Relaxed point defects in Cu2ZnSiS4 (I-4)

Each is one defect in a periodic cell, named by the atoms that it adds and removes. Nearby atoms may have rearranged, and its site needn't be the most stable one. Unless it was free, the lattice is the bulk crystal's, which may come from another functional.

One interstitial H atom (Cu12HS24Si6Zn6, charge +1), relaxed in r2SCAN:
49
Lattice="2.6309 -7.8926 -5.1762 2.6309 7.8926 -5.1762 7.8926 -2.6309 5.1762" pbc="T T T"
Cu 5.261 -0.009 -10.324
Cu 5.267 -2.625 -7.737
Si 7.885 -0.001 -7.729
Cu 5.258 2.628 -7.738
S 6.648 -3.958 -6.46
S 3.882 -1.289 -6.485
S 9.124 -1.261 -6.507
S 6.669 1.271 -6.501
S 3.863 3.99 -6.493
Zn 5.252 0.036 -5.176
Zn 5.254 5.286 -5.156
Zn 5.228 -5.263 -5.134
Cu 2.633 -2.634 -5.132
Cu 7.916 -2.581 -5.1
Cu 2.644 2.64 -5.137
Cu 7.88 2.637 -5.148
S 6.51 -6.648 -3.772
S 3.991 -3.856 -3.776
S 9.265 -3.853 -3.771
S 6.475 -1.393 -3.796
S 11.799 -1.411 -3.788
S 3.982 1.4 -3.777
S 9.265 1.407 -3.818
S 6.521 3.871 -3.794
S 3.996 6.665 -3.791
Cu 8.281 -0.415 -2.952
Cu 7.893 -5.258 -2.552
Cu 2.604 -0.005 -2.554
Si 5.159 2.739 -2.616
Cu 7.89 5.276 -2.567
Si 10.574 -2.66 -2.544
Si 5.249 -2.646 -2.532
Si 10.535 2.615 -2.542
H 7.106 0.827 -2.094
S 9.306 -6.62 -1.326
S 6.489 -3.893 -1.315
S 4.03 -1.36 -1.327
S 9.36 -1.428 -1.276
S 1.219 1.368 -1.322
S 9.295 3.895 -1.342
S 6.323 1.519 -1.172
Zn 7.924 -7.904 0.004
Zn 7.886 -2.655 0.053
Cu 5.206 -0.044 0.092
Zn 7.991 2.704 0.117
S 9.153 -4.052 1.395
S 6.64 -1.227 1.381
S 9.175 1.217 1.398
Si 7.892 0.003 2.628

One interstitial H atom (Cu12HS24Si6Zn6, charge -1), loosely relaxed in r2SCAN:
49
Lattice="2.6309 -7.8926 -5.1762 2.6309 7.8926 -5.1762 7.8926 -2.6309 5.1762" pbc="T T T"
Cu 5.269 -2.547 -7.846
S 3.863 -1.258 -6.576
S 9.155 -1.225 -6.56
S 6.64 -3.795 -6.528
S 6.696 1.28 -6.548
S 3.871 4.024 -6.544
Zn 5.329 -5.173 -5.244
Cu 2.662 -2.632 -5.188
Cu 7.933 -2.549 -5.157
Zn 5.29 -0.001 -5.232
Cu 7.821 2.687 -5.105
Zn 5.338 5.172 -5.093
S 3.958 1.36 -3.984
S 9.276 -3.844 -3.852
S 9.289 1.428 -3.856
S 4.05 6.71 -3.872
S 6.554 -6.64 -3.847
S 4.01 -3.852 -3.817
S 6.517 -1.381 -3.808
S 11.798 -1.388 -3.842
S 6.391 3.717 -3.692
Cu 2.653 -0.008 -2.669
Si 5.295 -7.853 -2.613
Cu 2.635 -5.251 -2.596
Cu 7.892 -5.233 -2.607
Si 5.254 -2.612 -2.575
Si 10.532 -2.621 -2.616
Cu 7.952 0.008 -2.636
Cu 7.809 5.166 -2.632
Si 4.956 2.36 -2.299
S 9.324 -6.608 -1.389
S 9.286 -1.382 -1.394
S 1.256 1.4 -1.375
H 4.084 1.525 -1.434
S 9.326 3.91 -1.369
S 6.47 -3.895 -1.347
S 4.028 -1.379 -1.332
S 6.627 1.307 -1.325
Cu 10.501 0.019 -0.073
Zn 7.922 -7.858 -0.034
Zn 7.892 -2.631 -0.012
Cu 0.031 0.031 -0.028
Cu 5.342 -0.036 0.016
Zn 7.931 2.636 -0.02
S 9.166 -4.042 1.327
S 9.177 1.227 1.34
S 6.639 -1.276 1.396
Si 7.911 -5.25 2.575
Si 7.913 -0.004 2.572

One interstitial H atom (Cu24HS48Si12Zn12, atomic moments summing to 0.8 μB), relaxed in r2SCAN:
97
Lattice="-7.8926 -7.8926 -5.1762 7.8926 -7.8926 -5.1762 5.2617 -5.2617 10.3524" pbc="T T T"
Cu 0.016 -13.117 -7.802
S 3.829 -11.777 -6.553
S 1.377 -14.509 -6.541
S -1.411 -11.808 -6.521
Cu 2.598 -13.136 -5.196
Zn -0.018 -10.521 -5.18
Zn 5.237 -10.519 -5.191
Cu -2.658 -7.883 -5.158
Cu 2.622 -7.904 -5.157
Cu 7.889 -7.903 -5.171
Zn 0.027 -15.79 -5.139
S 4.027 -14.337 -3.891
S -1.285 -14.381 -3.829
S 1.244 -11.923 -3.817
S 6.529 -11.9 -3.839
S -6.537 -9.12 -3.804
S -1.274 -9.111 -3.82
S 3.998 -9.122 -3.809
S 1.257 -6.667 -3.816
S 6.528 -6.687 -3.799
S -4.028 -6.644 -3.819
Si -0.048 -13.133 -2.598
Si 5.273 -13.128 -2.614
Cu -2.658 -10.504 -2.596
Cu 2.616 -10.518 -2.586
Cu 7.885 -10.52 -2.575
Si -5.279 -7.877 -2.585
Si -0.006 -7.893 -2.585
Si 5.265 -7.907 -2.568
Cu -2.644 -5.263 -2.58
Cu 2.629 -5.256 -2.592
Cu 2.86 -15.592 -2.32
S 6.527 -14.397 -1.4
S -1.263 -11.869 -1.364
S 4.04 -11.875 -1.371
S -4.062 -9.153 -1.356
S 1.212 -9.16 -1.35
S -1.235 -6.635 -1.353
S 4.024 -6.637 -1.355
S 1.219 -3.896 -1.358
S 4.041 -17.367 -1.345
S 1.128 -14.386 -1.325
S 6.499 -9.153 -1.326
H 3.785 -14.811 -1.179
Cu 4.949 -15.577 -0.232
Zn 2.656 -13.182 -0.032
Zn 7.9 -13.142 -0.002
Cu -0.005 -10.539 0.006
Cu 5.259 -10.529 0.005
Cu 10.498 -10.499 0.04
Zn -2.629 -7.924 -0.014
Zn 2.625 -7.904 0.002
Cu -0.005 -5.264 -0.002
Cu 5.237 -5.26 0
Zn 2.601 -2.641 0.02
S 6.559 -16.934 1.284
S 9.14 -14.559 1.348
S -3.9 -11.795 1.319
S 1.375 -11.764 1.344
S 1.363 -6.49 1.349
S 1.375 -17.004 1.355
S 6.642 -11.738 1.354
S -1.383 -9.321 1.361
S 3.882 -9.311 1.357
S 9.203 -9.241 1.441
S 3.879 -4.038 1.363
S 3.88 -14.501 1.479
Si 2.621 -15.793 2.627
Si 7.857 -15.788 2.556
Cu 0.032 -13.188 2.57
Cu 10.51 -13.163 2.581
Cu 5.299 -13.109 2.642
Si -2.602 -10.628 2.557
Si 2.613 -10.534 2.588
Si 7.904 -10.508 2.589
Cu 0.014 -7.916 2.572
Cu 5.252 -7.905 2.581
Si 2.621 -5.268 2.593
S 6.665 -14.528 3.831
S -1.366 -11.85 3.806
S 3.838 -11.783 3.838
S 9.095 -11.811 3.817
S 1.389 -9.272 3.826
S 6.645 -9.275 3.822
S 3.843 -6.547 3.812
S 1.406 -3.988 3.827
S 1.385 -14.541 3.853
Zn 5.26 -5.292 5.147
Zn 10.47 -10.606 5.228
Zn -0.052 -10.504 5.183
Zn 5.247 -10.531 5.187
Cu 2.618 -7.906 5.182
Cu 7.853 -7.921 5.193
S 3.986 -9.124 6.54
S 6.512 -6.674 6.535
Si 5.247 -7.896 7.767
S 4.023 -6.628 8.997
